Relaxed structures from a DFT study of interstitial C near the interface of SiO2 on the polar faces of 4H-SiC

They can include metastable forms and reference structures, such as a clean host or a free molecule. Learned potentials proposed many of the starting structures, and made any amorphous part.

A periodic cell (C92H8O63Si120, charge -1, net moment 1 μB), relaxed in r2SCAN:
283
Lattice="11.0972 0 0 -0.4268 11.089 0 -0.8096 0.6209 25.9901" pbc="T T T"
C 4.071 4.621 0.483
C 4.938 1.624 0.631
C 3.179 7.613 0.605
C 10.86 0.097 0.743
C 7.973 1.028 0.706
C 1.895 2.369 0.741
C 7.049 3.87 0.743
C 0.981 5.285 0.699
C 6.169 6.849 0.672
C 8.287 9.012 0.676
C 2.326 10.547 0.741
C 10.026 3.036 0.764
C 9.196 6.049 0.786
C 0.193 8.276 0.783
C 5.311 9.805 0.757
Si 2.759 5.838 1.144
Si 3.633 2.886 1.22
Si 7.044 10.312 1.239
Si 6.608 2.159 1.326
Si 5.756 5.11 1.261
Si 7.869 7.302 1.32
Si 4.887 8.073 1.308
Si 1.905 8.805 1.327
Si 4.042 11.03 1.347
Si 1.467 0.649 1.365
Si 0.616 3.566 1.369
Si 8.75 4.301 1.369
Si -0.214 6.569 1.413
Si 9.992 9.486 1.36
Si 9.642 1.351 1.477
C 3.626 2.886 3.144
C 2.753 5.827 3.085
C 7.047 10.307 3.15
C 1.475 0.658 3.242
C 6.606 2.133 3.211
C 0.628 3.596 3.245
C 8.749 4.339 3.241
C 5.749 5.084 3.151
C 7.9 7.296 3.193
C 4.892 8.055 3.188
C 1.914 8.795 3.214
C 10.008 9.511 3.238
C 4.041 11.024 3.224
C 9.611 1.375 3.312
C -0.206 6.556 3.264
Si 6.18 0.412 3.843
Si 3.189 1.168 3.847
Si 5.32 3.365 3.82
Si 2.349 4.117 3.81
Si 7.451 5.578 3.83
Si 4.458 6.301 3.763
Si 1.51 7.06 3.834
Si 6.628 8.56 3.778
Si 0.217 1.885 3.911
Si 8.307 2.618 3.878
Si 10.456 4.832 3.88
Si 9.601 7.791 3.867
Si 3.615 9.295 3.852
Si 0.625 10.018 3.87
Si 8.731 10.739 3.886
C 4.464 6.278 5.632
C 6.651 8.555 5.644
C 6.173 0.398 5.736
C 3.183 1.167 5.747
C 5.321 3.348 5.715
C 2.348 4.126 5.723
C 7.456 5.579 5.722
C 1.509 7.068 5.729
C 9.615 7.798 5.743
C 0.202 1.893 5.785
C 8.301 2.619 5.757
C 10.453 4.843 5.757
C 3.625 9.284 5.758
C 0.624 10.028 5.761
C 8.72 10.746 5.768
Si 4.947 8 6.199
Si 5.743 5.071 6.332
Si 7.901 7.313 6.335
Si 1.482 0.666 6.405
Si 9.58 1.385 6.385
Si 6.591 2.114 6.374
Si 3.615 2.892 6.381
Si 0.648 3.625 6.379
Si 8.739 4.348 6.369
Si 2.787 5.853 6.374
Si -0.195 6.572 6.368
Si 1.907 8.792 6.39
Si 10.008 9.527 6.395
Si 7.004 10.251 6.388
Si 4.04 11.024 6.391
C 5.232 7.714 7.925
C 8.75 4.339 8.245
C 5.768 4.988 8.209
C -0.174 6.577 8.246
C 7.981 7.297 8.206
C 1.462 0.686 8.295
C 9.571 1.387 8.256
C 6.588 2.088 8.258
C 3.599 2.934 8.281
C 0.649 3.635 8.257
C 2.785 5.892 8.282
C 1.806 8.841 8.266
C 9.964 9.547 8.28
C 6.967 10.255 8.289
C 3.985 11.126 8.273
Si 7.019 3.795 8.842
Si 9.225 6.091 8.832
Si 6.35 6.646 8.816
Si 7.874 0.894 8.926
Si 4.859 1.713 8.946
Si 1.907 2.414 8.932
Si 10.047 3.101 8.857
Si 4.048 4.644 8.927
Si 1.077 5.349 8.921
Si 0.139 8.322 8.91
Si 8.262 9.031 8.915
Si 2.311 10.543 8.931
Si -0.677 11.269 8.917
Si 2.967 7.623 9.05
C 4.59 8.362 9.028
Si 5.245 10.015 9.059
C 10.047 3.1 10.719
C 6.985 3.842 10.693
C 9.168 6.121 10.68
C 6.215 6.78 10.708
C 7.882 0.935 10.84
C 1.899 2.422 10.841
C 4.026 4.643 10.839
C 1.039 5.34 10.834
C 0.151 8.316 10.806
C 8.263 9.057 10.814
C 2.316 10.534 10.83
C -0.68 11.283 10.811
C 4.859 1.694 10.881
C 3.032 7.549 10.924
C 5.32 9.948 10.932
Si 4.862 8.096 10.968
Si 8.727 4.361 11.115
Si 1.461 0.688 11.432
Si 5.771 5.104 11.398
Si -0.265 6.57 11.413
Si 7.869 7.301 11.398
Si 9.98 9.556 11.418
Si 9.58 1.439 11.469
Si 6.598 2.172 11.464
Si 3.589 2.935 11.517
Si 0.592 3.63 11.472
Si 2.731 5.846 11.521
Si 1.842 8.821 11.489
Si 7.018 10.313 11.509
Si 3.997 11.053 11.549
C 8.729 4.352 12.84
C 1.459 0.698 13.296
C 5.804 5.1 13.282
C -0.297 6.55 13.316
C 7.884 7.286 13.298
C 9.997 9.579 13.291
C 6.606 2.191 13.399
C 0.554 3.643 13.431
C 2.767 5.866 13.413
C 1.847 8.825 13.353
C 7.021 10.303 13.384
C 9.572 1.47 13.452
C 3.567 2.942 13.483
C 4.907 8.081 13.467
C 3.991 11.014 13.455
Si 7.621 5.457 13.808
Si 8.341 2.896 13.898
Si 10.182 4.811 13.869
Si 4.553 6.354 13.935
Si 1.406 7.089 13.933
Si 9.577 7.83 13.863
Si 0.596 10.066 13.928
Si 6.154 0.443 13.99
Si 3.145 1.173 14
Si 0.208 1.896 14.016
Si 5.336 3.434 13.973
Si 6.613 8.535 13.984
Si 8.717 10.796 13.969
Si 2.236 4.212 14.076
Si 3.566 9.213 14.051
C 8.704 4.424 15.164
H 1.224 7.145 15.38
O 9.54 7.962 15.499
O 6.046 0.458 15.61
O 2.928 1.078 15.635
O 5.502 3.616 15.613
O 4.77 6.146 15.579
O 6.997 8.579 15.627
O 0.636 10.248 15.577
O 8.747 10.544 15.606
O 0.401 1.689 15.686
O 1.974 4.471 15.701
O 3.274 8.986 15.689
Si 8.488 9.024 16.149
H 8.682 4.466 16.25
Si 1.507 0.578 16.253
Si 5.172 4.906 16.535
H 10.376 1.75 17.084
Si 2.396 5.138 17.121
O 2.439 6.753 17.13
Si 3.061 8.259 17.125
Si 6.21 0.767 17.164
O 7.433 1.809 17.335
O 3.872 4.561 17.444
O 6.266 5.267 17.673
O 8.763 8.975 17.722
O 4.875 1.473 17.774
O 4.53 8.193 17.795
O 1.642 0.433 17.857
O 6.072 10.429 17.894
O 10.007 1.553 17.959
O 2.076 9.103 18.106
Si 8.598 2.17 18.392
O 1.492 4.592 18.355
O 8.716 3.79 18.541
Si 5.567 9.079 18.639
O 8.942 6.498 18.718
Si 8.381 8.005 18.948
Si 1.467 10.335 18.956
O 6.77 8.08 19.053
Si 4.544 2.225 19.171
O 2.977 2.596 19.306
Si 5.868 5.048 19.265
O 5.469 3.496 19.461
Si 8.688 5.095 19.499
Si 1.872 3.706 19.667
H 4.823 5.953 19.733
O 0.049 10.031 19.661
O 8.155 1.46 19.783
O 4.838 9.557 19.99
O 0.512 3.008 20.212
O 7.213 5.247 20.151
O 2.489 10.677 20.194
O 4.958 1.168 20.316
O 9.028 8.604 20.294
O 9.787 4.889 20.662
Si 4.046 10.766 20.682
Si 10.079 9.705 20.825
O 2.433 4.648 20.894
Si 8.662 1.179 21.282
Si -0.531 3.619 21.304
O 9.251 11.003 21.327
O 9.505 2.493 21.736
O 1.057 6.708 21.744
O -0.236 9.035 22.078
O 7.343 0.937 22.211
Si 1.648 5.257 22.178
O 4.514 10.661 22.233
O 0.4 4.236 22.505
Si 0.194 7.643 22.748
Si 5.622 11.518 23.067
O 9.968 6.793 23.184
O 2.53 5.522 23.509
O 5.226 1.564 23.837
O 1.142 7.917 24.038
O 8.845 4.445 24.075
O 4.098 3.691 24.198
O 3.941 8.168 24.246
O 9.79 2.022 24.302
O 5.087 5.977 24.288
O 6.685 8.236 24.252
O 2.4 10.107 24.318
O 8.716 10.368 24.31
O 6.168 10.641 24.296
O 0.009 11.217 24.317
O 2.623 1.573 24.351
Si 9.6 5.863 24.448
Si 3.683 5.168 24.594
Si 4.073 2.199 24.742
Si 5.329 7.501 24.797
Si 2.449 8.552 24.751
Si 7.326 9.658 24.817
Si 1.507 11.306 24.891
Si 9.644 11.613 24.872
Si 8.817 3.11 25.027
O 7.465 2.129 25.299
O -0.085 5.646 25.259
O 8.557 6.747 25.327
H 1.001 3.002 25.636
H 6.28 4.471 25.639
H -0.636 8.853 25.678
H 4.461 10.44 25.655

A periodic cell (C92H8O63Si120, charge -2), relaxed in r2SCAN:
283
Lattice="11.0972 0 0 -0.4268 11.089 0 -0.8096 0.6209 25.9901" pbc="T T T"
C 4.051 4.645 0.483
C 4.922 1.648 0.617
C 3.157 7.635 0.605
C 10.837 0.119 0.742
C 7.948 1.049 0.718
C 1.874 2.392 0.737
C 0.96 5.309 0.709
C 6.146 6.872 0.678
C 8.261 9.035 0.682
C 2.302 10.571 0.728
C 10.003 3.059 0.766
C 7.024 3.897 0.755
C 9.17 6.072 0.795
C 0.162 8.294 0.767
C 5.289 9.826 0.756
Si 3.614 2.909 1.22
Si 2.742 5.863 1.157
Si 6.585 2.183 1.335
Si 5.731 5.136 1.279
Si 7.843 7.327 1.338
Si 4.864 8.096 1.319
Si 1.871 8.827 1.312
Si 7.017 10.329 1.259
Si 4.021 11.058 1.334
Si 1.447 0.672 1.363
Si 0.595 3.587 1.373
Si 8.727 4.323 1.38
Si -0.238 6.593 1.419
Si 9.968 9.506 1.362
Si 9.62 1.372 1.482
C 3.61 2.912 3.139
C 2.74 5.853 3.1
C 1.454 0.68 3.236
C 6.583 2.157 3.216
C 0.609 3.618 3.244
C 8.729 4.359 3.246
C 5.723 5.116 3.169
C 7.867 7.321 3.211
C 4.86 8.085 3.193
C 1.874 8.817 3.185
C 9.981 9.529 3.234
C 7.019 10.319 3.169
C 4.019 11.061 3.197
C 9.59 1.394 3.312
C -0.231 6.579 3.267
Si 3.17 1.195 3.846
Si 5.3 3.393 3.835
Si 2.332 4.138 3.813
Si 7.432 5.597 3.845
Si 4.442 6.343 3.805
Si 1.488 7.086 3.836
Si 6.584 8.573 3.824
Si 3.568 9.339 3.814
Si 6.153 0.433 3.85
Si 0.197 1.905 3.913
Si 8.287 2.636 3.885
Si 10.437 4.852 3.886
Si 9.573 7.812 3.88
Si 0.596 10.039 3.866
Si 8.71 10.756 3.89
C 6.15 0.414 5.736
C 3.164 1.201 5.74
C 5.309 3.383 5.728
C 2.338 4.143 5.715
C 7.449 5.588 5.726
C 4.461 6.341 5.693
C 1.493 7.09 5.725
C 6.586 8.554 5.712
C 3.541 9.362 5.661
C 0.185 1.911 5.781
C 8.288 2.631 5.76
C 10.441 4.857 5.758
C 9.583 7.811 5.752
C 0.586 10.051 5.75
C 8.702 10.758 5.761
Si 4.816 8.125 6.26
Si 1.466 0.683 6.4
Si 9.566 1.392 6.387
Si 6.575 2.128 6.38
Si 3.606 2.914 6.39
Si 0.64 3.64 6.38
Si 8.731 4.357 6.379
Si 5.744 5.113 6.362
Si 2.774 5.866 6.374
Si -0.209 6.588 6.371
Si 7.868 7.311 6.365
Si 1.878 8.828 6.38
Si 9.985 9.538 6.404
Si 6.99 10.266 6.393
Si 4.009 11.045 6.393
C 4.502 8.401 7.983
C 5.797 5.024 8.229
C -0.162 6.576 8.242
C 7.982 7.261 8.22
C 1.457 0.695 8.286
C 9.569 1.381 8.256
C 6.59 2.087 8.257
C 3.616 2.941 8.286
C 0.656 3.639 8.255
C 8.762 4.33 8.254
C 2.796 5.865 8.258
C 1.785 8.853 8.258
C 9.953 9.535 8.285
C 6.994 10.249 8.264
C 3.99 11.12 8.279
Si 7.028 3.786 8.848
Si 9.25 6.08 8.837
Si 7.867 0.873 8.917
Si 4.865 1.69 8.944
Si 1.922 2.418 8.923
Si 10.058 3.09 8.856
Si 4.08 4.658 8.929
Si 1.101 5.355 8.911
Si 3.103 7.633 8.854
Si 0.149 8.322 8.906
Si 8.244 8.999 8.919
Si 5.264 9.814 8.892
Si 2.313 10.549 8.91
Si -0.678 11.256 8.909
Si 6.449 6.581 9.037
C 5.282 7.814 9.079
C 10.074 3.078 10.719
C 7.022 3.791 10.706
C 9.228 6.09 10.693
C 7.892 0.889 10.832
C 1.924 2.41 10.832
C 4.079 4.628 10.842
C 1.089 5.335 10.822
C 3.122 7.584 10.777
C 0.184 8.298 10.801
C 8.282 9.01 10.822
C 5.29 9.868 10.823
C 2.323 10.533 10.809
C -0.664 11.263 10.804
C 4.882 1.667 10.879
C 6.354 6.656 10.928
Si 4.976 7.998 10.901
Si 8.759 4.336 11.122
Si 1.479 0.674 11.415
Si -0.214 6.553 11.412
Si 1.899 8.806 11.433
Si 10.003 9.53 11.409
Si 9.594 1.409 11.454
Si 6.621 2.126 11.462
Si 3.619 2.917 11.504
Si 0.627 3.621 11.457
Si 5.825 5.023 11.479
Si 2.799 5.873 11.452
Si 7.96 7.257 11.483
Si 6.996 10.25 11.457
Si 4.017 11.006 11.504
C 8.757 4.331 12.85
C 1.486 0.676 13.28
C -0.252 6.527 13.325
C 1.895 8.798 13.313
C 10.029 9.553 13.284
C 9.6 1.443 13.436
C 6.636 2.153 13.407
C 0.588 3.621 13.418
C 5.839 5.041 13.355
C 2.812 5.862 13.362
C 7.953 7.259 13.377
C 7.032 10.263 13.358
C 4.02 10.981 13.429
C 3.597 2.917 13.476
C 4.95 8.047 13.549
Si 7.662 5.425 13.846
Si 8.374 2.862 13.894
Si 10.222 4.784 13.866
Si 1.458 7.071 13.905
Si 9.637 7.811 13.9
Si 0.635 10.039 13.897
Si 8.738 10.77 13.94
Si 6.176 0.404 13.976
Si 3.175 1.143 13.975
Si 0.237 1.872 13.997
Si 5.362 3.381 14.005
Si 2.274 4.202 14.038
Si 4.585 6.321 13.953
Si 6.652 8.505 14.013
Si 3.602 9.184 14.048
C 8.757 4.377 15.174
H 1.304 7.133 15.355
O 9.626 7.98 15.538
O 6.055 0.423 15.604
O 2.958 1.049 15.616
O 4.745 6.076 15.604
O 0.669 10.22 15.551
O 8.771 10.545 15.586
O 0.426 1.665 15.673
O 5.501 3.537 15.656
O 2.019 4.476 15.67
O 7.054 8.572 15.657
O 3.261 8.984 15.693
Si 1.535 0.55 16.226
Si 8.543 9.031 16.155
H 8.748 4.41 16.261
Si 5.169 4.842 16.551
H 10.386 1.726 17.065
Si 2.409 5.116 17.108
O 2.452 6.731 17.15
Si 3.063 8.243 17.118
Si 6.21 0.762 17.151
O 7.436 1.801 17.326
O 3.87 4.517 17.473
O 6.267 5.223 17.682
O 8.797 8.996 17.738
O 4.88 1.478 17.767
O 4.534 8.189 17.789
O 1.231 11.496 17.835
O 10.014 1.547 17.944
O 6.066 10.436 17.908
O 2.073 9.072 18.115
O 1.485 4.559 18.327
Si 8.605 2.162 18.376
O 8.724 3.782 18.537
Si 5.57 9.073 18.632
O 8.944 6.496 18.71
Si 8.394 8.009 18.941
Si 1.47 10.318 18.945
O 6.782 8.081 19.039
Si 4.544 2.213 19.171
O 2.976 2.58 19.323
Si 5.87 5.028 19.273
O 5.464 3.481 19.495
Si 8.691 5.091 19.489
Si 1.867 3.696 19.653
H 4.832 5.944 19.738
O 0.049 10.035 19.66
O 8.161 1.457 19.77
O 4.843 9.531 19.995
O 0.509 2.999 20.207
O 7.22 5.236 20.15
O 2.493 10.659 20.185
O 4.963 1.143 20.302
O 9.035 8.592 20.298
O 9.792 4.888 20.652
Si 4.048 10.745 20.675
Si 10.079 9.705 20.822
O 2.415 4.658 20.874
Si 8.656 1.178 21.273
Si -0.533 3.616 21.296
O 9.242 11 21.32
O 9.501 2.492 21.728
O 1.034 6.71 21.741
O -0.237 9.043 22.081
O 7.334 0.94 22.198
Si 1.637 5.261 22.168
O 4.511 10.655 22.23
O 0.396 4.232 22.498
Si 0.182 7.648 22.751
Si 5.608 11.531 23.058
O 9.95 6.807 23.189
O 2.52 5.531 23.496
O 5.204 1.588 23.804
O 1.134 7.919 24.036
O 8.823 4.466 24.078
O 4.09 3.715 24.192
O 3.924 8.194 24.248
O 2.612 1.591 24.338
O 9.753 2.042 24.302
O 5.068 6.004 24.288
O 6.661 8.264 24.255
O 2.365 10.123 24.307
O 8.695 10.387 24.314
O 6.152 10.673 24.3
O -0.015 11.254 24.306
Si 9.576 5.884 24.458
Si 3.668 5.19 24.596
Si 4.061 2.221 24.731
Si 5.309 7.525 24.807
Si 2.43 8.571 24.754
Si 7.303 9.683 24.827
Si 1.484 11.331 24.883
Si 9.62 11.636 24.875
Si 8.787 3.132 25.035
O 7.433 2.153 25.305
O -0.107 5.676 25.266
O 8.525 6.765 25.332
H 0.981 3.027 25.633
H 6.251 4.502 25.651
H -0.683 8.864 25.663
H 4.451 10.454 25.654

A periodic cell (C92H8O63Si120, charge -2), relaxed in r2SCAN:
283
Lattice="11.0972 0 0 -0.4268 11.089 0 -0.8096 0.6209 25.9901" pbc="T T T"
C 4.065 4.621 0.488
C 4.933 1.62 0.626
C 3.172 7.607 0.603
C 10.852 0.094 0.745
C 7.963 1.024 0.716
C 1.887 2.366 0.74
C 0.973 5.285 0.712
C 6.165 6.843 0.672
C 8.277 9.009 0.68
C 2.318 10.543 0.734
C 10.016 3.036 0.767
C 7.037 3.874 0.752
C 9.183 6.048 0.797
C 0.177 8.269 0.772
C 5.305 9.799 0.757
Si 3.627 2.883 1.224
Si 2.755 5.837 1.161
Si 6.6 2.16 1.33
Si 5.744 5.113 1.282
Si 7.856 7.304 1.341
Si 4.883 8.065 1.31
Si 1.889 8.798 1.317
Si 7.034 10.303 1.258
Si 4.035 11.025 1.347
Si 1.462 0.645 1.368
Si 0.608 3.562 1.374
Si 8.739 4.301 1.381
Si -0.226 6.568 1.422
Si 9.984 9.481 1.366
Si 9.633 1.348 1.483
C 3.623 2.886 3.139
C 2.75 5.826 3.103
C 1.47 0.652 3.24
C 6.597 2.138 3.207
C 0.619 3.592 3.243
C 8.737 4.339 3.247
C 5.734 5.093 3.173
C 7.877 7.303 3.217
C 4.886 8.043 3.178
C 1.894 8.782 3.191
C 10.001 9.504 3.241
C 7.037 10.293 3.168
C 4.035 11.014 3.217
C 9.603 1.372 3.312
C -0.225 6.554 3.269
Si 6.177 0.417 3.842
Si 3.187 1.167 3.847
Si 5.313 3.37 3.831
Si 2.341 4.11 3.814
Si 7.44 5.579 3.85
Si 4.45 6.318 3.811
Si 1.493 7.055 3.841
Si 6.589 8.554 3.828
Si 3.6 9.262 3.822
Si 0.212 1.879 3.916
Si 8.299 2.616 3.885
Si 10.447 4.826 3.886
Si 9.582 7.789 3.884
Si 0.623 10.009 3.872
Si 8.727 10.735 3.892
C 6.176 0.412 5.716
C 3.194 1.168 5.738
C 5.32 3.371 5.721
C 2.342 4.112 5.715
C 7.446 5.584 5.736
C 4.454 6.31 5.705
C 1.484 7.054 5.726
C 6.586 8.55 5.721
C 3.595 9.226 5.671
C 0.202 1.883 5.782
C 8.298 2.619 5.757
C 10.445 4.833 5.757
C 9.585 7.796 5.76
C 0.626 10.017 5.759
C 8.724 10.742 5.765
Si 4.029 10.942 6.295
Si 1.497 0.656 6.405
Si 9.579 1.383 6.391
Si 6.579 2.13 6.38
Si 3.626 2.893 6.388
Si 0.646 3.612 6.387
Si 8.733 4.349 6.373
Si 5.733 5.093 6.365
Si 2.757 5.834 6.377
Si -0.217 6.563 6.373
Si 7.864 7.319 6.366
Si 4.878 8.031 6.364
Si 1.906 8.778 6.398
Si 10.015 9.524 6.401
Si 7.004 10.272 6.391
C 3.961 10.545 8.021
C 6.62 2.189 8.248
C 8.756 4.368 8.245
C 5.748 5.093 8.245
C -0.228 6.562 8.244
C 7.868 7.329 8.238
C 4.904 7.944 8.246
C 1.49 0.675 8.274
C 9.567 1.386 8.26
C 3.611 3.011 8.263
C 0.658 3.614 8.262
C 2.738 5.869 8.27
C 1.842 8.75 8.277
C 10.007 9.532 8.28
C 7.002 10.281 8.271
Si 7.039 3.882 8.845
Si 9.167 6.113 8.833
Si 7.838 0.922 8.928
Si 1.963 2.389 8.936
Si 10.051 3.1 8.855
Si 4.02 4.682 8.919
Si 1.05 5.34 8.911
Si 6.176 6.793 8.894
Si 3.167 7.578 8.914
Si 0.18 8.276 8.909
Si 8.289 9.055 8.904
Si 5.307 9.676 8.864
Si 2.333 10.508 8.91
Si -0.653 11.269 8.906
Si 4.95 2.012 9.108
C 4.428 0.402 9.154
C 10.054 3.1 10.719
C 7.017 3.881 10.703
C 9.165 6.127 10.685
C 7.856 0.937 10.842
C 4.027 4.667 10.838
C 1.049 5.346 10.827
C 6.17 6.826 10.794
C 3.179 7.583 10.832
C 0.176 8.283 10.802
C 8.296 9.054 10.798
C 5.333 9.722 10.785
C 2.236 10.467 10.821
C -0.676 11.284 10.802
C 1.931 2.413 10.851
C 4.93 1.884 11.029
Si 4.024 11.095 11.002
Si 8.748 4.371 11.126
Si 1.48 0.662 11.421
Si 5.775 5.105 11.404
Si -0.26 6.565 11.409
Si 7.878 7.31 11.392
Si 10.012 9.548 11.399
Si 6.991 10.275 11.432
Si 9.578 1.426 11.453
Si 6.64 2.222 11.534
Si 0.614 3.619 11.462
Si 2.756 5.876 11.469
Si 4.895 8.066 11.474
Si 1.876 8.798 11.454
Si 3.594 2.979 11.581
C 8.746 4.345 12.853
C 1.475 0.686 13.287
C 5.814 5.089 13.298
C -0.285 6.542 13.317
C 7.9 7.281 13.296
C 1.868 8.794 13.331
C 10.012 9.569 13.277
C 7.011 10.284 13.328
C 9.584 1.461 13.441
C 0.565 3.635 13.429
C 2.772 5.871 13.387
C 4.911 8.06 13.421
C 4.017 10.994 13.437
C 6.647 2.193 13.456
C 3.566 2.954 13.531
Si 7.639 5.449 13.815
Si 8.367 2.888 13.922
Si 10.202 4.806 13.872
Si 4.544 6.315 13.938
Si 1.417 7.086 13.93
Si 9.595 7.826 13.855
Si 0.619 10.055 13.899
Si 8.716 10.787 13.928
Si 6.133 0.42 13.962
Si 3.186 1.135 13.969
Si 0.225 1.878 13.999
Si 5.349 3.42 13.996
Si 6.65 8.539 13.963
Si 3.563 9.272 14.021
Si 2.241 4.207 14.076
C 8.739 4.43 15.176
H 1.239 7.13 15.378
O 9.534 7.958 15.494
O 6.114 0.419 15.603
O 2.939 1.065 15.621
O 5.519 3.64 15.638
O 4.768 6.174 15.581
O 6.979 8.57 15.609
O 0.66 10.225 15.557
O 8.724 10.533 15.571
O 0.402 1.67 15.676
O 1.966 4.505 15.699
O 3.322 8.939 15.66
Si 8.476 9.021 16.127
Si 1.522 0.565 16.224
H 8.722 4.482 16.262
Si 5.175 4.931 16.54
Si 6.226 0.756 17.146
H 10.39 1.734 17.077
Si 2.392 5.15 17.121
Si 3.08 8.26 17.108
O 2.436 6.764 17.152
O 7.436 1.811 17.343
O 3.873 4.583 17.445
O 4.884 1.464 17.75
O 6.263 5.306 17.681
O 8.74 8.972 17.704
O 1.636 0.434 17.837
O 4.541 8.19 17.798
O 6.081 10.431 17.913
O 10.016 1.551 17.955
O 2.103 9.123 18.084
Si 8.607 2.167 18.387
O 1.495 4.593 18.357
O 8.725 3.788 18.54
Si 5.57 9.078 18.646
O 8.944 6.497 18.717
Si 8.38 8.006 18.937
Si 1.478 10.345 18.935
Si 4.558 2.221 19.144
O 6.771 8.078 19.069
O 2.993 2.6 19.297
Si 5.874 5.05 19.268
O 5.484 3.493 19.433
Si 8.695 5.092 19.497
Si 1.883 3.704 19.663
O 0.066 10.025 19.654
O 8.168 1.462 19.782
H 4.827 5.939 19.762
O 4.834 9.549 19.997
O 0.526 3.002 20.211
O 7.221 5.24 20.154
O 2.495 10.693 20.177
O 4.975 1.168 20.293
O 9.04 8.607 20.275
O 9.797 4.883 20.658
Si 4.05 10.774 20.672
Si 10.092 9.703 20.814
O 2.44 4.645 20.895
Si 8.671 1.175 21.28
Si -0.521 3.614 21.3
O 9.262 10.999 21.319
O 9.517 2.488 21.735
O 1.047 6.698 21.743
O -0.236 9.025 22.071
O 7.351 0.935 22.208
Si 1.651 5.253 22.18
O 4.512 10.679 22.226
O 0.407 4.227 22.504
Si 0.188 7.635 22.749
Si 5.623 11.526 23.065
O 9.96 6.791 23.191
O 2.529 5.526 23.509
O 5.23 1.579 23.828
O 1.14 7.909 24.033
O 8.841 4.443 24.078
O 4.081 3.69 24.197
O 3.938 8.164 24.246
O 2.626 1.561 24.34
O 9.778 2.02 24.304
O 5.082 5.974 24.286
O 6.676 8.239 24.25
O 2.387 10.098 24.312
O 8.707 10.367 24.312
O 6.162 10.643 24.291
O 0.001 11.221 24.312
Si 9.589 5.865 24.46
Si 3.678 5.169 24.603
Si 4.069 2.197 24.742
Si 5.326 7.497 24.802
Si 2.445 8.545 24.753
Si 7.317 9.659 24.824
Si 1.501 11.301 24.889
Si 9.636 11.612 24.877
Si 8.807 3.108 25.035
O 7.457 2.123 25.304
O -0.094 5.66 25.267
O 8.534 6.74 25.334
H 0.995 2.999 25.635
H 6.266 4.487 25.648
H -0.666 8.841 25.668
H 4.464 10.434 25.656
